Relaxed point defects in Zr4Al4Cu7 (P-43m)

Each is one defect in a periodic cell, named by the atoms that it adds and removes. Nearby atoms may have rearranged, and its site needn't be the most stable one. Unless it was free, the lattice is the bulk crystal's, which may come from another functional.

One interstitial He atom (Al4Cu7HeZr4), relaxed in r2SCAN with the lattice free:
16
Lattice="6.1883 -0.0002 0.0002 -0.0002 6.1883 0.0002 0.0002 0.0002 6.1884" pbc="T T T"
Cu 2.968 0.036 0.082
He 6.062 0.036 0.083
Cu 2.968 3.131 0.082
Cu 6.062 3.13 0.083
Zr 1.345 1.508 1.553
Zr 4.591 4.754 1.553
Al 4.455 1.644 1.69
Al 1.482 4.617 1.69
Cu 2.968 0.037 3.176
Cu 6.062 0.036 3.177
Cu 2.968 3.131 3.177
Cu 6.062 3.131 3.177
Al 1.482 1.644 4.663
Al 4.455 4.617 4.663
Zr 4.591 1.508 4.799
Zr 1.345 4.754 4.799
